Relaxed point defects in Ca6TaO8 (Fm-3m)

Each is one defect in a periodic cell, named by the atoms that it adds and removes. Nearby atoms may have rearranged, and its site needn't be the most stable one. Unless it was free, the lattice is the bulk crystal's, which may come from another functional.

One O vacancy (Ca24O31Ta4, net moment 1.3 μB), relaxed in r2SCAN:
59
Lattice="0 9.4823 0 -9.4823 0 0 0 0 9.4823" pbc="T T T"
Ta -9.346 0 0
O -2.167 0 0
O -0.018 2.122 0
Ca -2.344 2.317 0
Ca -7.152 2.385 0
O -4.737 2.725 0
O -6.77 4.741 0
Ta -4.732 4.741 0
O -2.708 4.741 0
O -4.737 6.758 0
Ca -7.152 7.097 0
Ca -2.344 7.165 0
O -0.018 7.36 0
O -4.736 4.741 2.045
O -0.018 0 2.122
Ca -2.344 0 2.317
Ca -9.476 2.35 2.35
Ca -9.476 7.133 2.35
Ca -7.152 0 2.385
O -7.098 2.393 2.393
Ca -4.742 2.354 2.354
O -2.376 2.38 2.38
Ca -7.105 4.741 2.377
Ca -2.363 4.741 2.361
O -7.098 7.089 2.393
Ca -4.742 7.128 2.354
O -2.376 7.103 2.38
O -4.737 0 2.725
O -9.478 4.741 2.707
O -6.77 0 4.741
Ta -4.732 0 4.741
O -2.708 0 4.741
O -4.736 2.045 4.741
Ca -7.105 2.377 4.741
Ca -2.363 2.361 4.741
O -9.478 2.707 4.741
O -7.431 4.741 4.741
O -2.044 4.741 4.741
Ta 0.001 4.741 4.741
O -9.478 6.775 4.741
Ca -7.105 7.105 4.741
Ca -2.363 7.121 4.741
O -4.736 7.437 4.741
O -4.737 0 6.758
O -9.478 4.741 6.775
Ca -7.152 0 7.097
Ca -9.476 2.35 7.133
O -7.098 2.393 7.089
Ca -4.742 2.354 7.128
O -2.376 2.38 7.103
Ca -7.105 4.741 7.105
Ca -2.363 4.741 7.121
Ca -9.476 7.133 7.133
O -7.098 7.089 7.089
Ca -4.742 7.128 7.128
O -2.376 7.103 7.103
Ca -2.344 0 7.165
O -0.018 0 7.36
O -4.736 4.741 7.437
